Relaxed surfaces of Rh2ScGa (Fm-3m)

Miller indices refer to the conventional cell with roughly a = 6.2 Å. A slab's termination, or an adsorbate's site, needn't be the most stable one. Unless it was free, the lattice is the bulk crystal's, which may come from another functional.

A (110) slab (7 Ga, 14 Rh and 7 Sc atoms), relaxed in r2SCAN:
28
Lattice="4.3725 0 0 0 6.1837 0 0 0 28.0176" pbc="T T F"
Sc 0 0 7.353
Ga 0 3.092 7.399
Rh 2.186 1.626 7.58
Rh 2.186 4.558 7.58
Ga 2.186 0 9.589
Rh 0 1.518 9.62
Rh 0 4.665 9.62
Sc 2.186 3.092 9.665
Sc 0 0 11.811
Rh 2.186 1.537 11.833
Ga 0 3.092 11.812
Rh 2.186 4.646 11.833
Ga 2.186 0 14.009
Rh 0 1.545 14.009
Sc 2.186 3.092 14.009
Rh 0 4.639 14.009
Sc 0 0 16.206
Rh 2.186 1.537 16.184
Ga 0 3.092 16.206
Rh 2.186 4.646 16.184
Ga 2.186 0 18.429
Rh 0 1.518 18.397
Sc 2.186 3.092 18.352
Rh 0 4.665 18.397
Rh 2.186 1.626 20.437
Rh 2.186 4.558 20.437
Ga 0 3.092 20.619
Sc 0 0 20.665

A (331) slab (16 Ga, 32 Rh and 16 Sc atoms), relaxed in r2SCAN:
64
Lattice="8.745 0 0 2.1863 9.5297 0 0 0 26.2491" pbc="T T F"
Sc 2.192 9.401 7.584
Rh 4.309 7.932 8.048
Ga 2.181 6.484 8.123
Rh 8.797 7.928 8.051
Ga 6.558 6.528 8.177
Rh 4.367 5.089 8.64
Rh 8.747 5.076 8.62
Sc 6.559 3.478 8.736
Sc 2.187 3.47 8.766
Rh 4.37 1.965 9.345
Rh 8.746 1.954 9.261
Ga 2.225 0.502 9.499
Ga 6.519 0.506 9.492
Rh 6.558 8.574 9.866
Rh 2.185 8.544 9.985
Sc 8.741 7.014 10.35
Sc 4.377 7.024 10.353
Rh 6.559 5.453 10.629
Rh 2.185 5.474 10.66
Ga 4.372 3.989 10.957
Ga 8.747 4.006 10.955
Rh 2.173 2.517 11.311
Rh 6.573 2.521 11.294
Sc 4.369 0.997 11.695
Sc 8.748 1.011 11.702
Rh 4.361 9.042 12.082
Rh 8.756 9.042 12.068
Ga 2.187 7.509 12.447
Ga 6.559 7.539 12.373
Rh 4.377 6.007 12.801
Rh 8.742 6.003 12.805
Sc 2.187 4.51 13.132
Sc 6.558 4.518 13.118
Rh 4.368 3.021 13.448
Rh 8.748 3.025 13.444
Ga 6.558 1.52 13.802
Ga 2.186 1.489 13.876
Rh 6.57 9.516 14.167
Rh 10.92 9.516 14.181
Sc 8.742 8.017 14.547
Sc 4.376 8.031 14.554
Rh 6.572 6.511 14.938
Rh 2.172 6.507 14.955
Ga 4.373 5.039 15.292
Ga 8.744 5.022 15.294
Rh 2.186 3.575 15.62
Rh 6.56 3.554 15.589
Sc 4.368 2.004 15.896
Sc 8.749 2.014 15.9
Rh 6.56 0.484 16.264
Rh 2.187 0.454 16.383
Ga 2.226 8.522 16.757
Ga 6.52 8.526 16.75
Rh 4.375 7.064 16.904
Rh 8.744 7.074 16.988
Sc 2.186 5.55 17.513
Sc 6.558 5.558 17.483
Rh 4.378 3.939 17.609
Rh 8.743 3.952 17.629
Ga 2.187 2.5 18.072
Ga 6.564 2.544 18.126
Rh 4.436 1.096 18.201
Rh 8.693 1.1 18.198
Sc 8.739 9.157 18.666

A (210) slab (16 Ga, 32 Rh and 16 Sc atoms), relaxed in r2SCAN:
64
Lattice="6.1837 0 0 0 13.8271 0 0 0 25.9617" pbc="T T F"
Rh 1.514 2.02 7.708
Rh 4.67 2.02 7.708
Ga 3.092 0.048 8.094
Sc 0 13.802 8.072
Sc 3.092 6.819 8.182
Ga 0 6.792 8.27
Rh 1.488 4.904 8.877
Rh 4.695 4.904 8.877
Rh 1.665 11.875 8.953
Rh 4.518 11.875 8.953
Sc 0 9.803 9.315
Ga 0 2.807 9.548
Sc 3.092 2.808 9.515
Ga 3.092 9.77 9.464
Rh 1.554 7.68 10.131
Rh 4.629 7.68 10.131
Rh 1.533 0.714 10.236
Rh 4.651 0.714 10.236
Ga 3.092 5.538 10.87
Sc 0 5.56 10.925
Ga 0 12.443 10.867
Sc 3.092 12.469 10.975
Rh 1.544 3.464 11.621
Rh 4.64 3.464 11.621
Rh 1.507 10.343 11.552
Rh 4.677 10.343 11.552
Sc 0 1.376 12.285
Ga 3.092 1.386 12.281
Ga 0 8.314 12.286
Sc 3.092 8.327 12.274
Rh 1.568 6.241 12.964
Rh 4.616 6.241 12.964
Rh 1.524 13.117 12.997
Rh 4.66 13.117 12.997
Ga 0 4.145 13.681
Sc 3.092 4.155 13.677
Sc 0 11.031 13.688
Ga 3.092 11.044 13.676
Rh 1.548 2.067 14.341
Rh 4.636 2.067 14.341
Rh 1.585 9.015 14.41
Rh 4.599 9.015 14.41
Sc 0 6.889 14.987
Sc 3.092 13.798 15.036
Ga 3.092 6.915 15.094
Ga 0 13.82 15.092
Rh 1.559 4.817 15.726
Rh 4.624 4.817 15.726
Rh 1.538 11.678 15.831
Rh 4.646 11.678 15.831
Sc 0 2.723 16.446
Ga 3.092 2.724 16.413
Ga 0 9.588 16.498
Sc 3.092 9.555 16.646
Rh 1.427 7.483 17.009
Rh 4.757 7.483 17.009
Rh 1.604 0.627 17.085
Rh 4.58 0.627 17.085
Ga 3.092 12.566 17.691
Sc 0 12.539 17.78
Ga 0 5.483 17.867
Sc 3.092 5.556 17.89
Rh 1.578 3.511 18.253
Rh 4.606 3.511 18.253

A (100) slab (10 Ga, 20 Rh and 10 Sc atoms), relaxed in r2SCAN:
40
Lattice="6.1837 0 0 0 6.1837 0 0 0 30.3592" pbc="T T F"
Rh 1.546 1.546 7.718
Rh 1.546 4.638 7.718
Sc 6.116 0 8.887
Sc 3.16 3.092 8.887
Ga 3.048 0 9.032
Ga 0.043 3.092 9.032
Rh 1.546 1.546 10.548
Rh 4.638 1.546 10.504
Rh 1.546 4.638 10.548
Rh 4.638 4.638 10.504
Sc 3.092 0 12.091
Ga 6.176 0 12.07
Sc -0.001 3.092 12.091
Ga 3.1 3.092 12.07
Rh 1.546 1.546 13.631
Rh 4.638 1.546 13.635
Rh 1.546 4.638 13.631
Rh 4.638 4.638 13.635
Sc 0.001 0 15.18
Ga 3.097 0 15.18
Sc 3.091 3.092 15.18
Ga 6.179 3.092 15.18
Rh 1.546 1.546 16.728
Rh 4.638 1.546 16.724
Rh 1.546 4.638 16.728
Rh 4.638 4.638 16.724
Sc 3.092 0 18.268
Ga 6.176 0 18.29
Sc -0.001 3.092 18.268
Ga 3.1 3.092 18.29
Rh 1.546 1.546 19.811
Rh 1.546 4.638 19.811
Rh 4.638 1.546 19.856
Rh 4.638 4.638 19.856
Ga 3.048 0 21.328
Ga 0.043 3.092 21.328
Sc 6.116 0 21.473
Sc 3.16 3.092 21.473
Rh 1.546 1.546 22.642
Rh 1.546 4.638 22.642
